Relaxed structures from a DFT study of Se on Si's site at the stacking fault (4,1) on (0001) in SiC (P63mc); 4H polytype

They can include metastable forms, forms that only their symmetry keeps from distorting, and reference structures, such as a clean host or a free molecule. Many lattices were held, and may come from another functional. Learned potentials proposed many of the starting structures, and made any amorphous part.

A periodic cell with the fault and a point defect at one site (108 C, 1 Se and 107 Si atoms), relaxed in r2SCAN:
216
Lattice="9.2277 -5.3276 0 0 10.6552 0 0 0 22.6585" pbc="T T T"
Si 7.692 -2.665 0.002
Si 1.52 2.674 0.029
Si 7.694 2.665 0
Si 0.003 5.326 0.002
Si 4.615 7.986 -0.001
C 3.058 -0.143 1.831
C 4.729 2.75 1.831
C 9.219 -5.321 1.89
C 7.673 -2.668 1.896
C 6.16 -0.005 1.881
C 9.223 0.016 1.896
C 1.448 2.716 1.86
C 7.708 2.668 1.894
C 3.066 5.332 1.89
C 6.154 5.328 1.89
C 1.538 7.989 1.89
C 4.619 7.972 1.894
Si 4.647 -0.914 2.532
Si 7.697 -0.892 2.512
Si 0.012 1.794 2.506
Si 6.191 1.76 2.532
Si 1.528 4.42 2.506
Si 7.687 4.44 2.517
Si 4.606 4.488 2.52
Si 0.003 7.104 2.517
Si 3.074 7.105 2.517
Si 6.153 7.101 2.517
Si 1.492 9.75 2.521
Se 3.519 1.52 2.714
C 9.215 -3.548 4.405
C 1.535 -0.882 4.406
C 4.612 -0.904 4.42
C 7.686 -0.886 4.407
C 6.164 1.785 4.42
C 1.529 4.449 4.405
C 4.607 4.439 4.406
C 7.686 4.443 4.407
C 0.001 7.109 4.407
C 3.071 7.105 4.407
C 6.147 7.1 4.407
C 3.048 1.792 4.579
Si 6.153 -1.783 5.044
Si 9.225 -1.774 5.037
Si 7.697 0.89 5.045
Si 6.154 3.555 5.045
Si 9.22 3.552 5.041
Si 1.533 6.221 5.036
Si 4.61 6.222 5.041
Si 7.683 6.218 5.036
Si 3.074 8.876 5.044
Si 1.486 0.882 5.064
Si 4.645 0.87 5.057
Si 3.055 3.599 5.064
C 7.688 -4.439 6.932
C 3.074 -1.775 6.937
C 6.154 -1.778 6.937
C 1.532 0.884 6.948
C 7.693 0.888 6.937
C 0 3.552 6.934
C 3.076 3.559 6.948
C 6.15 3.553 6.937
C 9.226 3.552 6.934
C 1.537 6.217 6.932
C 4.613 6.217 6.934
C 4.626 0.881 6.951
Si 6.152 -3.552 7.559
Si 9.223 -3.549 7.564
Si 4.617 -0.891 7.566
Si 7.69 -0.888 7.56
Si 3.081 1.773 7.561
Si 6.156 1.775 7.566
Si 1.533 4.443 7.564
Si 4.616 4.444 7.565
Si 7.689 4.441 7.559
Si 0.001 7.104 7.559
Si 3.074 7.104 7.559
Si 1.536 9.763 7.565
C 6.151 -3.552 9.446
C 9.226 -3.551 9.448
C 7.69 -0.888 9.447
C 3.076 1.776 9.447
C 1.536 4.441 9.448
C 4.615 4.441 9.449
C 7.69 4.441 9.446
C 0 7.104 9.447
C 3.075 7.103 9.446
C 1.537 9.766 9.449
C 4.614 -0.891 9.451
C 6.154 1.778 9.451
Si 7.688 -2.663 10.074
Si -0.001 0.001 10.073
Si 3.076 0 10.074
Si 6.152 0 10.074
Si 9.226 0.001 10.074
Si 1.537 2.664 10.073
Si 4.615 2.664 10.074
Si 7.691 2.665 10.074
Si 3.075 5.328 10.073
Si 6.152 5.328 10.074
Si 1.538 7.991 10.074
Si 4.613 7.99 10.074
C 4.613 -2.664 11.96
C 7.689 -2.663 11.96
C 0 0.001 11.959
C 3.075 0 11.96
C 6.151 0 11.96
C 1.537 2.664 11.959
C 4.613 2.664 11.96
C 7.69 2.665 11.96
C -0.001 5.328 11.96
C 3.075 5.328 11.96
C 6.152 5.328 11.96
C 1.538 7.991 11.96
Si 7.689 -4.439 12.584
Si 3.076 -1.776 12.584
Si 6.151 -1.775 12.585
Si 1.538 0.888 12.584
Si 4.613 0.888 12.584
Si 7.689 0.889 12.585
Si -0.001 3.552 12.584
Si 3.075 3.552 12.584
Si 6.152 3.552 12.585
Si 1.537 6.216 12.585
Si 4.613 6.216 12.585
Si 0 8.88 12.585
C 7.69 -4.439 14.47
C 3.076 -1.776 14.47
C 6.151 -1.776 14.47
C 1.538 0.888 14.47
C 4.613 0.888 14.47
C 7.689 0.888 14.47
C 0 3.552 14.47
C 3.075 3.552 14.47
C 6.151 3.552 14.471
C 1.537 6.215 14.47
C 4.613 6.215 14.47
C 0 8.88 14.47
Si 6.151 -3.552 15.1
Si 1.538 -0.888 15.1
Si 4.613 -0.888 15.101
Si 7.689 -0.888 15.1
Si 0 1.776 15.101
Si 3.075 1.776 15.1
Si 6.151 1.776 15.101
Si 1.537 4.44 15.101
Si 4.613 4.44 15.101
Si 7.689 4.44 15.1
Si -0.001 7.103 15.1
Si 3.075 7.104 15.1
C 6.152 -3.552 16.99
C 1.537 -0.888 16.992
C 4.614 -0.888 16.992
C 7.69 -0.888 16.991
C -0.001 1.776 16.992
C 3.075 1.776 16.992
C 6.151 1.776 16.992
C 1.537 4.44 16.992
C 4.613 4.44 16.992
C 7.689 4.44 16.99
C -0.001 7.103 16.99
C 3.075 7.104 16.99
Si 7.689 -4.44 17.62
Si 3.075 -1.777 17.619
Si 6.152 -1.776 17.62
Si 1.538 0.889 17.621
Si 4.613 0.888 17.622
Si 7.69 0.887 17.62
Si 0 3.552 17.621
Si 3.075 3.551 17.621
Si 6.152 3.552 17.619
Si 9.226 3.551 17.618
Si 1.537 6.216 17.62
Si 4.613 6.217 17.618
C 3.075 -1.776 19.51
C 6.154 -1.776 19.511
C 1.537 0.888 19.513
C 4.612 0.889 19.515
C 7.691 0.886 19.511
C 9.223 3.55 19.508
C 0.001 3.551 19.511
C 3.075 3.552 19.513
C 6.151 3.552 19.51
C 1.538 6.217 19.51
C 4.613 6.22 19.508
C 7.688 6.215 19.51
Si 6.152 -3.552 20.137
Si 9.225 -3.552 20.139
Si 4.616 -0.891 20.132
Si 7.692 -0.89 20.138
Si 3.072 1.778 20.141
Si 6.155 1.775 20.132
Si 1.537 4.442 20.139
Si 4.613 4.446 20.127
Si 7.688 4.44 20.136
Si 0 7.102 20.137
Si 3.075 7.104 20.136
Si 1.532 9.764 20.126
C 6.152 -3.551 22.022
C 9.224 -3.554 22.017
C 4.615 -0.891 22.019
C 7.692 -0.889 22.022
C 3.071 1.779 22.039
C 6.155 1.776 22.019
C 1.539 4.444 22.017
C 7.688 4.439 22.024
C 4.613 4.451 22.008
C -0.001 7.103 22.023
C 3.076 7.105 22.024
C 1.528 9.762 22.008
Si 3.066 -0.009 22.608
Si 4.616 2.677 22.608
Si 9.224 -5.323 22.652
Si 6.156 -0.003 22.65
Si 3.07 5.328 22.652
Si 6.152 5.33 22.651
Si 1.536 7.99 22.651

A periodic cell with the fault and a point defect at one site (108 C, 1 Se and 107 Si atoms), relaxed in r2SCAN:
216
Lattice="9.2277 -5.3276 0 0 10.6552 0 0 0 22.6585" pbc="T T T"
Si 7.686 -2.664 0.002
Si 9.225 0.003 0.002
Si 7.695 2.664 0.002
Si 6.155 5.33 0.002
Si 1.536 7.987 0.002
Si 4.616 7.986 0.002
C 3.081 -0.238 1.832
C 1.332 2.787 1.83
C 4.8 2.77 1.842
C 7.658 -2.66 1.898
C 0.004 0.002 1.894
C 6.15 0 1.895
C 9.207 0.026 1.897
C 7.717 2.669 1.898
C 3.076 5.325 1.895
C 6.171 5.347 1.898
C 1.527 7.962 1.897
C 4.626 7.959 1.897
Si 9.177 -3.549 2.52
Si 4.64 -0.936 2.522
Si 7.689 -0.888 2.518
Se 3.077 1.775 2.506
Si 6.203 1.774 2.524
Si 9.226 1.777 2.525
Si 7.692 4.44 2.519
Si 1.51 4.485 2.521
Si 4.638 4.483 2.523
Si 3.076 7.101 2.518
Si 6.151 7.1 2.525
Si 1.515 9.722 2.52
C 6.153 -3.552 4.415
C 9.225 -3.552 4.41
C 4.619 -0.892 4.411
C 7.691 -0.888 4.41
C 6.158 1.775 4.412
C 1.537 4.445 4.411
C 4.617 4.444 4.412
C 7.69 4.44 4.411
C 0.001 7.104 4.415
C 3.077 7.104 4.41
C 1.537 9.764 4.41
C 3.081 1.778 4.552
Si 3.077 -1.778 5.044
Si 6.157 -1.78 5.047
Si 7.696 0.886 5.047
Si 9.225 3.549 5.046
Si 0 3.553 5.043
Si 6.155 3.552 5.044
Si 1.538 6.221 5.047
Si 4.616 6.221 5.047
Si 7.687 6.214 5.047
Si 1.513 0.873 5.064
Si 4.643 0.872 5.065
Si 3.077 3.584 5.065
C 3.077 -1.774 6.938
C 6.155 -1.777 6.939
C 1.531 0.883 6.948
C 4.624 0.882 6.95
C 7.693 0.887 6.939
C 0.002 3.551 6.938
C 3.076 3.562 6.949
C 6.151 3.551 6.938
C 9.227 3.552 6.938
C 1.539 6.218 6.939
C 4.615 6.218 6.939
C 7.689 6.214 6.939
Si 6.153 -3.552 7.563
Si 9.224 -3.551 7.568
Si 4.618 -0.892 7.568
Si 7.692 -0.888 7.564
Si 3.077 1.776 7.558
Si 6.158 1.775 7.568
Si 1.537 4.445 7.568
Si 4.617 4.444 7.568
Si 7.69 4.439 7.563
Si 0.001 7.104 7.563
Si 3.077 7.105 7.564
Si 1.537 9.763 7.568
C 6.152 -3.552 9.45
C 7.69 -0.888 9.45
C 3.076 1.776 9.447
C 7.69 4.44 9.449
C 0 7.104 9.45
C 3.076 7.103 9.45
C 1.539 -0.889 9.452
C 4.614 -0.89 9.452
C -0.001 1.777 9.452
C 6.154 1.777 9.452
C 1.537 4.44 9.452
C 4.616 4.44 9.452
Si 4.614 -2.665 10.077
Si 7.689 -2.663 10.077
Si 0 0 10.076
Si 3.077 0 10.076
Si 6.152 0 10.076
Si 1.538 2.664 10.076
Si 4.614 2.664 10.076
Si 7.691 2.665 10.078
Si -0.001 5.328 10.077
Si 3.076 5.328 10.076
Si 6.153 5.328 10.078
Si 1.539 7.991 10.077
C 4.614 -2.665 11.963
C 7.69 -2.664 11.963
C 0 0 11.962
C 3.076 0 11.963
C 6.152 0 11.962
C 1.538 2.663 11.962
C 4.614 2.663 11.963
C 7.691 2.664 11.963
C 0 5.328 11.963
C 3.076 5.327 11.962
C 6.153 5.327 11.964
C 1.538 7.991 11.963
Si 7.69 -4.44 12.588
Si 3.077 -1.776 12.588
Si 6.152 -1.776 12.589
Si 1.538 0.888 12.588
Si 4.614 0.888 12.588
Si 7.69 0.888 12.589
Si 0 3.552 12.588
Si 3.076 3.551 12.588
Si 6.152 3.551 12.588
Si 1.538 6.215 12.588
Si 4.614 6.215 12.589
Si 0.001 8.879 12.588
C 7.69 -4.44 14.474
C 3.076 -1.776 14.474
C 6.152 -1.776 14.474
C 1.538 0.888 14.474
C 4.614 0.888 14.474
C 7.689 0.888 14.474
C 0 3.551 14.474
C 3.076 3.551 14.474
C 6.151 3.551 14.474
C 1.538 6.215 14.474
C 4.614 6.214 14.474
C 0.001 8.88 14.474
Si 6.152 -3.552 15.103
Si 1.538 -0.888 15.105
Si 4.614 -0.888 15.105
Si 7.69 -0.888 15.104
Si 0.001 1.775 15.105
Si 3.076 1.775 15.104
Si 6.151 1.775 15.106
Si 1.538 4.439 15.105
Si 4.613 4.439 15.106
Si 7.69 4.439 15.103
Si 0 7.103 15.103
Si 3.076 7.104 15.103
C 6.152 -3.552 16.993
C 1.538 -0.887 16.997
C 4.615 -0.888 16.997
C 7.691 -0.889 16.994
C 0.001 1.775 16.997
C 3.076 1.775 16.996
C 6.151 1.775 16.997
C 1.539 4.439 16.997
C 4.613 4.439 16.997
C 7.689 4.439 16.993
C 0 7.103 16.993
C 3.076 7.104 16.993
Si 3.076 -1.776 17.626
Si 6.154 -1.777 17.623
Si 1.54 0.889 17.628
Si 4.612 0.889 17.629
Si 7.691 0.887 17.623
Si 3.076 3.549 17.629
Si 0 3.551 17.625
Si 6.152 3.551 17.626
Si 9.226 3.551 17.623
Si 1.539 6.217 17.623
Si 4.614 6.216 17.623
Si 7.689 6.214 17.623
C 3.077 -1.775 19.517
C 6.156 -1.778 19.513
C 1.54 0.888 19.522
C 4.612 0.888 19.523
C 7.693 0.885 19.513
C 3.076 3.549 19.523
C 9.225 3.55 19.512
C 0.001 3.551 19.516
C 6.151 3.551 19.517
C 1.539 6.219 19.512
C 4.614 6.218 19.513
C 7.687 6.212 19.512
Si 6.152 -3.553 20.14
Si 9.223 -3.556 20.136
Si 4.62 -0.891 20.136
Si 7.692 -0.889 20.142
Si 6.157 1.772 20.137
Si 1.539 4.446 20.136
Si 4.613 4.445 20.138
Si 7.689 4.438 20.142
Si 0.001 7.103 20.14
Si 3.076 7.105 20.142
Si 1.533 9.764 20.136
Si 3.076 1.775 20.159
C 9.215 -3.558 22.016
C 4.626 -0.897 22.016
C 7.692 -0.89 22.03
C 6.163 1.77 22.019
C 7.688 4.438 22.03
C 1.537 4.454 22.015
C 4.616 4.451 22.019
C 0 7.103 22.025
C 3.076 7.105 22.03
C 6.152 7.102 22.025
C 1.528 9.759 22.016
C 3.074 1.774 22.076
Si 3.077 -0.043 22.638
Si 1.501 2.686 22.638
Si 4.646 2.681 22.638
Si 0.001 0 22.653
Si 6.153 -0.001 22.654
Si 3.076 5.327 22.654

A periodic cell with the fault and a point defect at one site (108 C, 1 Se and 107 Si atoms), relaxed in r2SCAN:
216
Lattice="9.2277 -5.3276 0 0 10.6552 0 0 0 22.6585" pbc="T T T"
Si 7.681 -2.663 0.002
Si 9.223 0.007 0.002
Si 7.686 2.672 -0.002
Si 4.605 7.99 -0.002
C 1.157 2.884 1.726
C 9.223 -5.312 1.886
C 7.604 -2.666 1.897
C 3.114 -0.121 1.882
C 6.151 0.001 1.895
C 9.187 0.076 1.897
C 4.737 2.691 1.882
C 7.697 2.689 1.895
C 3.06 5.324 1.886
C 6.143 5.33 1.892
C 1.532 7.998 1.892
C 4.596 7.972 1.895
Si 9.159 -3.517 2.487
Si 4.654 -0.931 2.533
Si 7.689 -0.887 2.51
Se 3.116 1.752 2.547
Si 6.209 1.762 2.533
Si 9.216 1.811 2.522
Si 1.473 4.482 2.487
Si 4.609 4.469 2.523
Si 7.684 4.453 2.515
Si 3.062 7.102 2.515
Si 6.116 7.096 2.522
Si 1.51 9.757 2.523
C 1.543 -0.888 4.407
C 4.63 -0.902 4.417
C 7.696 -0.892 4.406
C 0.007 1.776 4.394
C 6.172 1.769 4.417
C 1.541 4.434 4.393
C 4.617 4.436 4.407
C 7.693 4.44 4.406
C 0.007 7.109 4.412
C 3.077 7.1 4.406
C 6.151 7.094 4.412
C 3.131 1.744 4.539
Si 7.695 -4.441 5.036
Si 6.166 -1.789 5.045
Si 7.709 0.882 5.045
Si 0.007 3.548 5.033
Si 6.161 3.549 5.042
Si 1.542 6.212 5.036
Si 4.616 6.215 5.044
Si 0.001 8.878 5.044
Si 3.083 8.873 5.042
Si 1.521 0.873 5.053
Si 4.67 0.856 5.082
Si 3.08 3.574 5.053
C 7.695 -4.443 6.931
C 3.082 -1.778 6.935
C 6.161 -1.783 6.937
C 1.542 0.885 6.938
C 7.701 0.883 6.937
C 0.006 3.548 6.931
C 6.157 3.547 6.935
C 3.08 3.55 6.937
C 1.544 6.212 6.931
C 4.617 6.212 6.935
C 0.005 8.878 6.935
C 4.639 0.874 6.959
Si 4.625 -0.899 7.57
Si 7.698 -0.892 7.56
Si 0.002 1.775 7.56
Si 3.087 1.769 7.558
Si 6.168 1.772 7.57
Si 1.54 4.438 7.56
Si 4.62 4.438 7.562
Si 7.695 4.438 7.559
Si 0.008 7.101 7.559
Si 3.08 7.1 7.559
Si 6.158 7.098 7.559
Si 1.543 9.763 7.562
C 1.542 -0.889 9.446
C 7.694 -0.89 9.446
C 0.003 1.775 9.445
C 3.081 1.773 9.444
C 1.541 4.438 9.445
C 4.617 4.437 9.446
C 7.694 4.438 9.445
C 0.005 7.102 9.446
C 3.079 7.101 9.445
C 6.155 7.1 9.446
C 4.618 -0.894 9.452
C 6.159 1.776 9.452
Si 7.693 -2.666 10.073
Si 0.003 -0.001 10.072
Si 3.08 -0.003 10.073
Si 6.156 -0.002 10.074
Si 1.542 2.662 10.071
Si 4.618 2.662 10.073
Si 7.696 2.663 10.075
Si 0.003 5.326 10.073
Si 3.079 5.326 10.072
Si 6.155 5.325 10.073
Si 1.542 7.99 10.073
Si 4.617 7.987 10.075
C 7.691 -2.665 11.958
C 0.002 0 11.958
C 3.078 -0.001 11.959
C 6.154 -0.001 11.959
C 1.54 2.663 11.958
C 4.615 2.663 11.959
C 7.693 2.664 11.96
C 0.002 5.327 11.958
C 3.077 5.327 11.958
C 6.154 5.326 11.959
C 1.54 7.991 11.958
C 4.615 7.989 11.96
Si 7.691 -4.44 12.584
Si 3.078 -1.776 12.585
Si 6.153 -1.777 12.585
Si 1.539 0.888 12.584
Si 4.615 0.887 12.585
Si 7.691 0.888 12.585
Si 0.001 3.551 12.584
Si 3.077 3.551 12.584
Si 6.153 3.551 12.585
Si 1.539 6.215 12.584
Si 4.615 6.214 12.584
Si 0.002 8.879 12.584
C 7.689 -4.44 14.47
C 3.076 -1.775 14.47
C 6.151 -1.775 14.47
C 1.538 0.888 14.47
C 4.613 0.888 14.47
C 7.689 0.888 14.47
C 0 3.552 14.469
C 3.075 3.552 14.47
C 6.151 3.551 14.47
C 1.538 6.216 14.47
C 4.613 6.215 14.469
C 0 8.88 14.469
Si 6.15 -3.551 15.099
Si 1.537 -0.887 15.101
Si 4.613 -0.887 15.102
Si 7.689 -0.887 15.1
Si -0.001 1.776 15.101
Si 3.075 1.776 15.101
Si 6.151 1.776 15.102
Si 9.226 1.777 15.099
Si 1.537 4.44 15.101
Si 4.613 4.44 15.101
Si 7.689 4.439 15.1
Si 3.076 7.104 15.1
C 9.225 -3.551 16.991
C 6.147 -3.55 16.989
C 1.536 -0.886 16.993
C 4.611 -0.885 16.994
C 7.687 -0.886 16.99
C 3.073 1.777 16.991
C 6.148 1.776 16.994
C 9.223 1.779 16.989
C 1.536 4.442 16.991
C 4.611 4.44 16.992
C 7.686 4.44 16.989
C 3.074 7.106 16.989
Si 3.073 -1.774 17.622
Si 6.149 -1.774 17.621
Si 9.224 -1.774 17.619
Si 1.536 0.89 17.623
Si 4.609 0.891 17.626
Si 7.687 0.889 17.621
Si 3.073 3.552 17.623
Si 6.149 3.553 17.622
Si 9.224 3.555 17.621
Si 1.534 6.222 17.616
Si 4.609 6.217 17.621
Si 7.682 6.215 17.616
C 3.072 -1.772 19.514
C 6.149 -1.774 19.513
C 9.223 -1.774 19.507
C 1.533 0.891 19.515
C 4.605 0.893 19.521
C 7.686 0.889 19.513
C 3.07 3.554 19.515
C 6.146 3.552 19.514
C 9.222 3.557 19.513
C 1.531 6.229 19.5
C 4.606 6.218 19.513
C 7.675 6.215 19.501
Si 9.21 -3.556 20.123
Si 1.532 -0.884 20.137
Si 4.613 -0.886 20.137
Si 7.688 -0.887 20.14
Si 6.149 1.776 20.137
Si 9.222 1.782 20.137
Si 4.607 4.442 20.137
Si 7.682 4.444 20.137
Si 1.532 4.457 20.123
Si 3.068 7.107 20.137
Si 6.144 7.105 20.138
Si 3.065 1.782 20.152
C 9.194 -3.564 21.986
C 1.532 -0.885 22.027
C 4.613 -0.887 22.025
C 7.687 -0.886 22.028
C 6.15 1.776 22.025
C 9.219 1.785 22.023
C 4.608 4.443 22.027
C 7.68 4.444 22.026
C 1.532 4.475 21.986
C 3.068 7.109 22.026
C 6.139 7.106 22.023
C 3.051 1.79 22.064
Si 9.22 -5.317 22.646
Si 3.073 -0.004 22.634
Si 1.449 2.715 22.632
Si 4.615 2.668 22.634
Si 3.063 5.329 22.646
Si 6.151 0 22.655
Si 6.145 5.333 22.654
Si 1.529 7.994 22.654

A periodic cell with the fault and a point defect at one site (108 C, 1 Se and 107 Si atoms), relaxed in r2SCAN:
216
Lattice="9.2277 -5.3276 0 0 10.6552 0 0 0 22.6585" pbc="T T T"
Si 7.686 -2.663 -0.002
Si 4.632 2.674 0.027
Si 7.687 2.662 0
Si 6.15 5.326 0
Si 1.537 7.987 -0.002
C 3.094 -0.143 1.83
C 1.423 2.75 1.83
C 7.671 -2.659 1.892
C 6.161 0.006 1.888
C 9.225 0 1.889
C 4.704 2.715 1.858
C 7.706 2.659 1.894
C 3.086 5.332 1.888
C 6.157 5.344 1.894
C 9.22 5.322 1.88
C 1.533 7.972 1.892
C 4.613 7.989 1.889
Si 9.189 -3.568 2.531
Si 4.66 -0.905 2.519
Si 7.692 -0.887 2.516
Si 6.14 1.793 2.505
Si 9.226 1.773 2.516
Si 4.624 4.42 2.505
Si 7.683 4.435 2.51
Si 1.546 4.488 2.519
Si 3.078 7.105 2.516
Si 6.149 7.103 2.516
Si 1.505 9.741 2.531
Se 2.632 1.52 2.713
C 6.151 -3.547 4.406
C 9.215 -3.543 4.419
C 4.617 -0.882 4.405
C 7.693 -0.885 4.405
C 6.165 1.779 4.404
C 1.545 4.438 4.405
C 4.623 4.449 4.404
C 7.693 4.441 4.405
C 0.005 7.1 4.406
C 3.081 7.104 4.405
C 1.54 9.751 4.419
C 3.104 1.791 4.577
Si 6.16 -1.776 5.039
Si 9.226 -1.773 5.043
Si 7.697 0.889 5.035
Si 9.226 3.544 5.043
Si 6.155 3.553 5.036
Si 1.542 6.222 5.039
Si 4.619 6.22 5.035
Si 7.683 6.217 5.043
Si 3.078 8.875 5.043
Si 1.507 0.87 5.056
Si 4.665 0.882 5.063
Si 3.097 3.599 5.063
C 3.078 -1.775 6.936
C 6.154 -1.776 6.932
C 1.526 0.88 6.95
C 4.62 0.884 6.946
C 7.691 0.887 6.931
C 9.226 3.549 6.936
C 0.002 3.552 6.936
C 3.076 3.558 6.946
C 6.152 3.551 6.933
C 1.539 6.216 6.932
C 4.615 6.216 6.931
C 7.687 6.214 6.936
Si 6.151 -3.552 7.558
Si 9.224 -3.553 7.564
Si 4.616 -0.893 7.564
Si 7.691 -0.887 7.558
Si 3.071 1.772 7.56
Si 6.157 1.778 7.562
Si 1.535 4.443 7.564
Si 4.618 4.442 7.562
Si 7.689 4.439 7.559
Si 0 7.103 7.558
Si 3.078 7.103 7.558
Si 1.535 9.764 7.564
C 6.152 -3.552 9.445
C 9.225 -3.551 9.449
C 4.615 -0.89 9.448
C 7.69 -0.888 9.445
C 3.076 1.775 9.446
C 6.154 1.776 9.447
C 1.537 4.44 9.448
C 4.615 4.44 9.447
C 7.69 4.439 9.445
C 0.001 7.102 9.445
C 3.076 7.102 9.445
C 1.538 9.764 9.449
Si 7.689 -2.664 10.072
Si 0 -0.001 10.072
Si 3.076 -0.001 10.072
Si 6.153 0 10.072
Si 1.537 2.663 10.072
Si 4.614 2.663 10.071
Si 7.691 2.664 10.072
Si -0.001 5.327 10.072
Si 3.076 5.327 10.072
Si 6.153 5.328 10.072
Si 1.538 7.989 10.072
Si 4.614 7.99 10.072
C 4.614 -2.665 11.958
C 7.689 -2.664 11.959
C 0 -0.001 11.958
C 3.076 0 11.958
C 6.152 0 11.958
C 1.538 2.663 11.958
C 4.614 2.663 11.958
C 7.691 2.664 11.958
C 0 5.327 11.958
C 3.076 5.327 11.958
C 6.152 5.327 11.958
C 1.538 7.99 11.959
Si 7.69 -4.44 12.583
Si 3.076 -1.777 12.583
Si 6.152 -1.776 12.583
Si 1.538 0.887 12.583
Si 4.614 0.888 12.583
Si 7.69 0.888 12.583
Si 0 3.551 12.583
Si 3.076 3.551 12.583
Si 6.152 3.551 12.583
Si 1.538 6.215 12.583
Si 4.614 6.215 12.583
Si 0.001 8.879 12.583
C 7.691 -4.44 14.469
C 3.076 -1.776 14.469
C 6.152 -1.776 14.469
C 1.539 0.888 14.469
C 4.615 0.888 14.469
C 7.69 0.888 14.469
C 0.001 3.551 14.469
C 3.077 3.551 14.469
C 6.152 3.552 14.469
C 1.539 6.215 14.469
C 4.615 6.215 14.469
C 0.001 8.879 14.469
Si 6.152 -3.552 15.098
Si 1.539 -0.888 15.099
Si 4.614 -0.888 15.099
Si 7.69 -0.888 15.098
Si 0.001 1.775 15.099
Si 3.077 1.776 15.099
Si 6.153 1.776 15.099
Si 1.539 4.439 15.099
Si 4.615 4.439 15.099
Si 7.69 4.439 15.099
Si 0.001 7.103 15.098
Si 3.077 7.103 15.098
C 6.153 -3.552 16.988
C 1.539 -0.888 16.991
C 4.615 -0.888 16.99
C 7.691 -0.888 16.988
C 0.001 1.776 16.991
C 3.077 1.776 16.99
C 6.153 1.776 16.99
C 1.539 4.44 16.99
C 4.615 4.44 16.99
C 7.69 4.44 16.989
C 0.001 7.104 16.988
C 3.077 7.104 16.988
Si 7.69 -4.44 17.618
Si 3.077 -1.776 17.618
Si 6.154 -1.777 17.617
Si 1.539 0.888 17.62
Si 4.615 0.889 17.62
Si 7.691 0.888 17.619
Si 0.001 3.552 17.618
Si 3.077 3.552 17.619
Si 6.152 3.552 17.62
Si 1.539 6.218 17.617
Si 4.615 6.216 17.619
Si 0 8.879 17.619
C 3.077 -1.776 19.509
C 6.157 -1.778 19.506
C 1.54 0.889 19.513
C 4.615 0.888 19.512
C 7.692 0.887 19.509
C 0.001 3.552 19.509
C 3.077 3.552 19.512
C 6.151 3.551 19.51
C 9.227 3.552 19.51
C 1.539 6.22 19.506
C 4.615 6.217 19.509
C 7.689 6.214 19.51
Si 6.153 -3.553 20.135
Si 9.225 -3.552 20.131
Si 4.62 -0.891 20.125
Si 7.692 -0.887 20.135
Si 3.08 1.778 20.14
Si 6.154 1.776 20.137
Si 1.539 4.446 20.125
Si 4.615 4.442 20.137
Si 7.687 4.438 20.136
Si 0 7.104 20.135
Si 3.077 7.105 20.135
Si 1.537 9.765 20.131
C 6.153 -3.553 22.021
C 9.225 -3.552 22.017
C 4.624 -0.893 22.007
C 7.692 -0.889 22.023
C 3.081 1.779 22.037
C 6.155 1.773 22.015
C 4.613 4.444 22.015
C 7.688 4.438 22.021
C 1.539 4.451 22.007
C 0 7.105 22.021
C 3.077 7.105 22.023
C 1.537 9.764 22.017
Si 4.616 -2.666 22.65
Si 3.087 -0.009 22.607
Si 1.536 2.677 22.606
Si 0 5.33 22.649
Si 9.224 5.325 22.649
Si 6.155 0.005 22.651
Si 3.082 5.328 22.651
